Relaxed surfaces of CoFe2N3 (Imm2)

Miller indices refer to the conventional cell with roughly a = 3.0 Å, b = 9.0 Å, c = 4.2 Å. A slab's termination, or an adsorbate's site, needn't be the most stable one. Unless it was free, the lattice is the bulk crystal's, which may come from another functional.

A (101) slab (10 Co, 20 Fe and 30 N atoms), relaxed in r2SCAN with the first 18 atoms held:
60
Lattice="5.4169 0 0 0 9.2073 0 0 0 24.9025" pbc="T T F"
N 2.846 1.547 10.227
N 0.137 3.057 10.227
N 0.137 6.151 10.227
N 2.846 7.66 10.227
Co 0.194 0 12.129
Fe 2.91 1.522 12.134
Fe 0.201 3.082 12.134
Co 2.902 4.604 12.129
Fe 0.201 6.126 12.134
Fe 2.91 7.685 12.134
N 3.84 0 12.774
N 1.106 1.547 12.756
N 3.814 3.057 12.756
N 1.131 4.604 12.774
N 3.814 6.151 12.756
N 1.106 7.66 12.756
Co 3.871 0 14.658
Co 1.162 4.604 14.658
Co 3.759 0 7.289
Fe 0.749 1.372 7.32
Fe 3.458 3.232 7.32
Co 1.051 4.604 7.29
Fe 3.458 5.976 7.32
Fe 0.749 7.835 7.32
N 1.929 0 7.577
N 4.389 1.701 7.603
N 1.681 2.902 7.603
N 4.637 4.604 7.577
N 1.681 6.305 7.603
N 4.389 7.506 7.603
Co 1.949 0 9.583
Fe 4.656 1.538 9.571
Fe 1.948 3.065 9.571
Co 4.657 4.604 9.583
Fe 1.948 6.142 9.571
Fe 4.656 7.669 9.571
N 0.147 0 10.226
N 2.855 4.604 10.226
Fe 1.18 1.529 14.662
Fe 3.889 3.074 14.662
Fe 3.889 6.133 14.662
Fe 1.18 7.678 14.662
N 2.108 0 15.284
N 4.814 1.527 15.3
N 2.106 3.076 15.3
N 4.817 4.604 15.284
N 2.106 6.131 15.3
N 4.814 7.68 15.3
Co 2.181 0 17.206
Fe 4.884 1.525 17.198
Fe 2.175 3.079 17.198
Co 4.889 4.604 17.206
Fe 2.175 6.128 17.198
Fe 4.884 7.683 17.198
N 3.164 1.536 17.642
N 0.456 3.068 17.642
N 0.456 6.14 17.642
N 3.164 7.671 17.642
N 0.422 0 17.652
N 3.131 4.604 17.652

A (031) slab (10 Co, 20 Fe and 30 N atoms), relaxed in r2SCAN with the first 18 atoms held:
60
Lattice="3.0701 0 0 0 16.2491 0 0 0 24.9182" pbc="T T F"
Fe 1.535 4.658 10.241
Fe 0 12.782 10.241
N 1.535 4.693 12.128
N 0 7.387 12.148
N 0 12.817 12.128
N 1.535 15.512 12.148
N 0 2.003 12.155
N 1.535 10.128 12.155
Fe 0 0.211 12.77
Co 1.535 2.904 12.775
Fe 0 5.613 12.791
Fe 1.535 8.335 12.77
Co 0 11.029 12.775
Fe 1.535 13.737 12.791
N 1.535 2.94 14.677
N 0 5.68 14.684
N 0 11.064 14.677
N 1.535 13.805 14.684
N 1.535 2.644 7.265
N 0 5.403 7.272
N 1.535 8.084 7.263
N 0 10.769 7.265
N 1.535 13.527 7.272
N 0 16.209 7.263
Fe 1.535 0.948 7.727
Co 0 3.644 7.689
Fe 1.535 6.357 7.711
Fe 0 9.073 7.727
Co 1.535 11.769 7.689
Fe 0 14.482 7.711
N 1.535 1 9.624
N 0 3.718 9.628
N 1.535 6.432 9.602
N 0 9.124 9.624
N 1.535 11.843 9.628
N 0 14.556 9.602
Co 0 7.345 10.229
Co 1.535 15.469 10.229
Fe 0 1.945 10.256
Fe 1.535 10.069 10.256
N 0 0.225 14.65
N 1.535 8.349 14.65
Fe 1.535 1.131 15.303
Fe 0 3.881 15.302
Fe 0 9.256 15.303
Fe 1.535 12.006 15.302
Co 1.535 6.546 15.35
Co 0 14.671 15.35
N 1.535 1.369 17.225
N 0 9.494 17.225
N 0 3.99 17.272
N 1.535 6.785 17.306
N 1.535 12.114 17.272
N 0 14.909 17.306
Fe 1.535 4.967 17.58
Fe 0 7.722 17.633
Fe 0 13.091 17.58
Fe 1.535 15.847 17.633
Co 0 2.225 17.695
Co 1.535 10.35 17.695
